Relaxed structures: Cmce Ga(111) on C2/m Ni3Sn4(20-1)

3 cells of Ga(111) on 3 of Ni3Sn4(20-1), with [01-1] along [132]; the film is strained by +4.6% and +2.4% in the plane and −2.0% along its normal. The learned potential PET-MAD placed the film on the substrate, for up to three pairs of terminations. DFT then relaxed up to 6 Å on each side of the interface, with the rest of the substrate held and the rest of the film rigid, and the same atoms of each slab alone.

The interface (Ga48Ni27Sn36), relaxed in r2SCAN+rVV10:
111
Lattice="6.0609 6.8793 0 -6.0609 6.8793 0 0 0 35.84" pbc="T T F"
Sn -2.025 2.363 6.653
Sn 2.016 2.363 6.653
Sn -0.005 9.242 6.653
Sn -4.042 4.742 6.869
Sn -0.002 4.742 6.869
Sn 4.039 4.742 6.869
Sn -2.023 6.811 8.226
Sn 2.017 6.811 8.226
Sn -0.003 13.69 8.226
Ni -2.019 4.158 8.633
Ni 2.021 4.158 8.633
Ni 0.001 11.037 8.633
Ni -4.04 8.269 8.99
Ni 0 8.269 8.99
Ni 4.041 8.269 8.99
Ni -4.04 5.6 9.485
Ni 0.001 5.6 9.485
Ni 4.041 5.6 9.485
Sn 0.001 2.888 9.618
Sn -2.02 9.768 9.618
Sn 2.021 9.768 9.618
Sn -2.02 5.071 11.079
Sn 2.021 5.071 11.079
Sn 0 11.951 11.079
Sn -4.041 7.398 11.348
Sn -0.001 7.398 11.348
Sn 4.04 7.398 11.348
Sn 0 2.696 12.654
Sn -2.02 9.575 12.654
Sn 2.02 9.575 12.654
Ni -2.02 6.855 12.987
Ni 2.02 6.855 12.987
Ni 0 13.734 12.987
Ni -2.02 4.15 13.403
Ni 2.02 4.15 13.403
Ni 0 11.029 13.403
Ni -4.038 8.31 13.799
Ni 0.009 8.298 13.798
Ni 4.031 8.3 13.789
Sn -4.042 5.6 14.153
Sn 0.003 5.601 14.181
Sn 4.043 5.6 14.183
Sn -0.006 0.923 15.438
Sn -2.019 7.78 15.467
Sn 2.028 7.778 15.506
Sn -2.036 3.222 15.728
Sn 2.042 3.232 15.718
Sn -0.005 10.095 15.739
Sn -4.058 5.42 17.1
Sn 0.043 5.447 17.14
Sn 4.052 5.428 17.162
Ni -0.006 2.706 17.323
Ni 1.99 9.601 17.331
Ni -1.99 9.571 17.361
Ni -2.016 6.86 17.845
Ni 6.056 6.882 17.779
Ni 2.071 6.918 17.947
Ni 2.012 4.114 18.201
Ni -1.993 4.177 18.188
Ni 0.009 11.077 18.395
Sn -4.051 8.354 18.487
Sn -0.029 8.351 18.569
Sn 4.083 8.396 18.646
Ga -2.136 10.421 19.632
Ga 2.194 10.609 19.621
Ga 0.015 3.672 19.679
Ga 2.191 5.588 20.024
Ga -2.089 5.77 19.99
Ga 0.111 12.941 19.987
Ga 1.712 8.088 20.737
Ga -3.795 7.771 21.113
Ga 0.059 10.411 21.057
Ga -0.447 1.611 21.218
Ga 0.035 5.933 21.413
Ga 4.162 5.91 21.624
Ga -2.62 10.06 22.178
Ga -2.522 5.939 22.605
Ga 3.413 8.323 22.706
Ga 1.422 4.625 23.144
Ga -5.039 7.09 23.308
Ga 1.005 9.408 23.258
Ga -0.33 11.813 23.539
Ga -0.281 2.736 23.6
Ga -0.251 7.232 23.603
Ga -2.728 3.817 23.979
Ga -2.662 8.367 24.017
Ga 3.321 6.133 24.124
Ga 1.048 1.401 25.591
Ga 1.048 5.987 25.591
Ga 1.048 10.573 25.591
Ga -1.519 2.513 26.018
Ga -1.519 7.099 26.018
Ga -1.519 11.685 26.018
Ga -2.767 4.961 26.591
Ga 3.294 7.254 26.591
Ga -2.767 9.547 26.591
Ga 0.843 3.764 26.735
Ga -5.218 6.057 26.735
Ga 0.843 8.35 26.735
Ga -1.255 3.635 28.421
Ga 4.806 5.928 28.421
Ga -1.255 8.221 28.421
Ga 1.889 2.781 29.078
Ga -4.172 5.074 29.078
Ga 1.889 7.367 29.078
Ga 0.813 5.095 29.167
Ga -5.248 7.388 29.167
Ga 0.813 9.681 29.167
Ga -1.823 5.963 29.262
Ga 4.238 8.256 29.262
Ga -1.823 10.55 29.262

The strained slab of Cmce Ga(111) alone (Ga48), relaxed in r2SCAN+rVV10:
48
Lattice="6.0609 6.8793 0 -6.0609 6.8793 0 0 0 22.4" pbc="T T F"
Ga 0.261 3.889 6.775
Ga -2.363 4.742 6.764
Ga 3.697 7.032 6.768
Ga 0.263 8.471 6.769
Ga -2.357 9.329 6.753
Ga 0.267 13.058 6.784
Ga 2.636 4.739 6.893
Ga -3.422 7.039 6.901
Ga 2.635 9.329 6.902
Ga -0.324 1.616 7.561
Ga -0.323 6.203 7.567
Ga -0.316 10.785 7.57
Ga -2.433 6.07 9.259
Ga 3.63 8.362 9.26
Ga -2.433 10.653 9.25
Ga 1.219 4.903 9.397
Ga -4.843 7.199 9.4
Ga 1.218 9.489 9.401
Ga -0.057 2.752 9.946
Ga -0.056 7.338 9.949
Ga -0.06 11.927 9.951
Ga -2.626 3.864 10.44
Ga 3.434 6.155 10.438
Ga -2.625 8.452 10.44
Ga 1.137 1.378 11.983
Ga 1.137 5.964 11.983
Ga 1.137 10.55 11.983
Ga -1.43 2.49 12.41
Ga -1.43 7.076 12.41
Ga -1.43 11.662 12.41
Ga -2.677 4.938 12.983
Ga 3.383 7.231 12.983
Ga -2.677 9.524 12.983
Ga 0.933 3.741 13.128
Ga -5.128 6.034 13.128
Ga 0.933 8.327 13.128
Ga -1.165 3.612 14.813
Ga 4.896 5.905 14.813
Ga -1.165 8.198 14.813
Ga 1.978 2.758 15.471
Ga -4.083 5.051 15.471
Ga 1.978 7.344 15.471
Ga 0.902 5.072 15.56
Ga -5.159 7.365 15.56
Ga 0.902 9.658 15.56
Ga -1.733 5.94 15.654
Ga 4.327 8.233 15.654
Ga -1.733 10.527 15.654

The interface (Ga48Ni27Sn36), relaxed in r2SCAN+rVV10:
111
Lattice="6.0609 6.8793 0 -6.0609 6.8793 0 0 0 38.4" pbc="T T F"
Sn 0.001 4.444 7.655
Sn -2.019 11.323 7.655
Sn 2.022 11.323 7.655
Sn -2.02 6.759 8.872
Sn 2.02 6.759 8.872
Sn 0 13.638 8.872
Ni -2.019 4.13 9.304
Ni 2.021 4.13 9.304
Ni 0.001 11.009 9.304
Ni -4.04 8.264 9.583
Ni 0.001 8.264 9.583
Ni 4.042 8.264 9.583
Ni -4.04 5.607 10.123
Ni 0.001 5.607 10.123
Ni 4.041 5.607 10.123
Sn 0.001 2.829 10.259
Sn -2.019 9.708 10.259
Sn 2.021 9.708 10.259
Sn -2.02 5.059 11.707
Sn 2.021 5.059 11.707
Sn 0.001 11.938 11.707
Sn -4.041 7.389 11.956
Sn 0 7.389 11.956
Sn 4.04 7.389 11.956
Sn 0 2.696 13.274
Sn -2.02 9.575 13.274
Sn 2.02 9.575 13.274
Ni -2.02 6.855 13.607
Ni 2.02 6.855 13.607
Ni 0 13.734 13.607
Ni -2.02 4.15 14.024
Ni 2.02 4.15 14.024
Ni 0 11.029 14.024
Ni -4.041 8.324 14.44
Ni 0 8.324 14.44
Ni 4.041 8.324 14.44
Sn -4.041 5.603 14.773
Sn 0 5.603 14.773
Sn 4.041 5.603 14.773
Sn 0.004 0.931 16.1
Sn -2.022 7.795 16.086
Sn 2.026 7.79 16.095
Sn -2.021 3.227 16.375
Sn 2.019 3.231 16.38
Sn -0.002 10.105 16.376
Sn -4.044 5.441 17.714
Sn -0.006 5.444 17.721
Sn 4.061 5.447 17.712
Ni 0.016 2.712 18.025
Ni 2.027 9.542 18.005
Ni -2.041 9.559 18.002
Ni -2.032 6.905 18.442
Ni -6.032 6.906 18.464
Ni 2.028 6.905 18.466
Ni -2.063 4.18 18.823
Ni 2.041 4.211 18.83
Ni 0.018 11.044 18.809
Sn 4.076 8.324 19.24
Sn -4.037 8.34 19.323
Sn -0.019 8.326 19.265
Sn -0.049 3.7 20.513
Ga -2.038 5.856 20.535
Sn 2.013 10.451 20.537
Sn -1.982 10.557 20.513
Ga 0.003 12.727 20.547
Ga 2.024 5.951 20.589
Ga 1.732 2.05 22.084
Ga -0.802 8.666 22.138
Ga 4.225 6.413 22.185
Ga -1.639 2.156 22.297
Ga 0.007 6.05 22.282
Ga 1.771 8.238 22.302
Ga -2.724 6.983 22.652
Ga 1.367 12.188 22.699
Ga 2.315 4.511 22.849
Ga 0.165 0.624 23.776
Ga 0.349 9.611 24.295
Ga -1.999 3.485 24.518
Ga 0.186 4.89 24.509
Ga 3.825 5.97 24.713
Ga -1.954 8.345 24.722
Ga 2.572 8.202 24.915
Ga -3.163 5.726 24.969
Ga 2.62 3.441 25.171
Ga 0.276 11.96 25.276
Ga 0.22 2.389 25.601
Ga 0.222 7.089 25.643
Ga -2.093 2.623 27.094
Ga 3.968 4.917 27.094
Ga -2.093 7.21 27.094
Ga 1.401 3.805 27.521
Ga -4.66 6.098 27.521
Ga 1.401 8.391 27.521
Ga 0.154 1.356 28.094
Ga 0.154 5.942 28.094
Ga 0.153 10.528 28.094
Ga -2.297 4.846 28.238
Ga 3.764 7.139 28.238
Ga -2.297 9.433 28.238
Ga 1.666 2.683 29.924
Ga 1.666 7.269 29.924
Ga 1.666 11.855 29.924
Ga -1.252 5.829 30.581
Ga 4.809 8.122 30.581
Ga -1.252 10.415 30.581
Ga -2.328 3.516 30.67
Ga 3.733 5.809 30.67
Ga -2.328 8.102 30.67
Ga 1.097 4.94 30.765
Ga -4.963 7.233 30.765
Ga 1.097 9.526 30.765

The interface (Ga48Ni27Sn36), relaxed in r2SCAN+rVV10:
111
Lattice="6.0609 6.8793 0 -6.0609 6.8793 0 0 0 38.4" pbc="T T F"
Sn -2.022 3.965 7.7
Sn 2.018 3.965 7.7
Sn -0.002 10.845 7.7
Ni -4.042 8.301 8.242
Ni -0.002 8.301 8.242
Ni 4.039 8.301 8.242
Ni -4.043 5.493 8.355
Ni -0.002 5.493 8.355
Ni 4.038 5.493 8.355
Sn -0.001 0.121 8.823
Sn -2.022 7 8.823
Sn 2.019 7 8.823
Ni -0.002 2.889 8.881
Ni -2.023 9.768 8.881
Ni 2.018 9.768 8.881
Sn -2.022 2.338 10.525
Sn 2.019 2.338 10.525
Sn -0.002 9.218 10.525
Sn -4.041 4.696 10.73
Sn -0.001 4.696 10.73
Sn 4.04 4.696 10.73
Sn -2.021 6.846 11.968
Sn 2.02 6.846 11.968
Sn -0.001 13.726 11.968
Ni -2.02 4.125 12.387
Ni 2.02 4.125 12.387
Ni 0 11.004 12.387
Ni -4.041 8.3 12.804
Ni 0 8.3 12.804
Ni 4.041 8.3 12.804
Ni -4.041 5.595 13.22
Ni 0 5.595 13.22
Ni 4.041 5.595 13.22
Sn 0 2.874 13.553
Sn -2.02 9.753 13.553
Sn 2.02 9.753 13.553
Sn -2.021 5.087 14.826
Sn 2.023 5.088 14.843
Sn -0.007 11.952 14.871
Sn -0.008 7.394 15.142
Sn 4.051 7.387 15.149
Sn -4.052 7.373 15.155
Sn -0.013 2.689 16.482
Sn -2.037 9.543 16.514
Sn 2.033 9.601 16.516
Ni 2.022 6.86 16.742
Ni -2.044 6.824 16.77
Ni 0.01 13.706 16.805
Ni -2.01 4.194 17.165
Ni 2.011 4.177 17.194
Ni -0.01 11.039 17.249
Ni -4.066 8.289 17.646
Ni 0.009 8.313 17.609
Ni 4.035 8.331 17.631
Sn -0.015 5.63 17.966
Sn 4.037 5.606 17.968
Sn -4.037 5.582 18.125
Sn 2.028 7.773 19.236
Sn -0.058 0.866 19.308
Sn -2.031 7.761 19.289
Sn -1.902 3.303 19.512
Sn 1.807 3.266 19.484
Sn -0.047 10.074 19.569
Ga -3.648 5.248 21.018
Ga -0.023 4.179 21.748
Ga 0.035 13.401 21.748
Ga -1.313 6.478 21.825
Ga 2.632 7.54 21.843
Ga -3.319 9.909 21.977
Ga -1.081 11.137 22.036
Ga 0.176 8.551 22.075
Ga -1.254 2.015 22.327
Ga -3.708 7.516 22.641
Ga 2.304 10.097 22.655
Ga 2.129 5.347 22.869
Ga 0.051 0.725 24.234
Ga -0.064 10.015 24.247
Ga -0.069 5.345 24.336
Ga -2.417 6.433 24.62
Ga 3.59 4.197 24.747
Ga 3.578 8.811 24.74
Ga -3.759 8.867 25.009
Ga -3.815 4.34 25.055
Ga 2.273 6.662 25.1
Ga -0.229 7.807 25.532
Ga -0.174 3.132 25.551
Ga -0.195 12.366 25.573
Ga -2.516 3.002 27.112
Ga 3.545 5.295 27.112
Ga -2.516 7.588 27.112
Ga 0.978 1.821 27.539
Ga 0.978 6.407 27.539
Ga 0.978 10.993 27.539
Ga -0.27 4.269 28.112
Ga -0.27 8.855 28.112
Ga -0.27 13.441 28.112
Ga -2.72 5.365 28.257
Ga 3.34 7.658 28.257
Ga -2.72 9.951 28.257
Ga 1.242 2.943 29.942
Ga 1.242 7.529 29.942
Ga 1.242 12.115 29.942
Ga -1.675 4.382 30.599
Ga 4.386 6.675 30.599
Ga -1.675 8.968 30.599
Ga 3.309 4.403 30.688
Ga -2.751 6.696 30.688
Ga 3.309 8.989 30.688
Ga 0.674 5.271 30.783
Ga -5.387 7.564 30.783
Ga 0.674 9.857 30.783
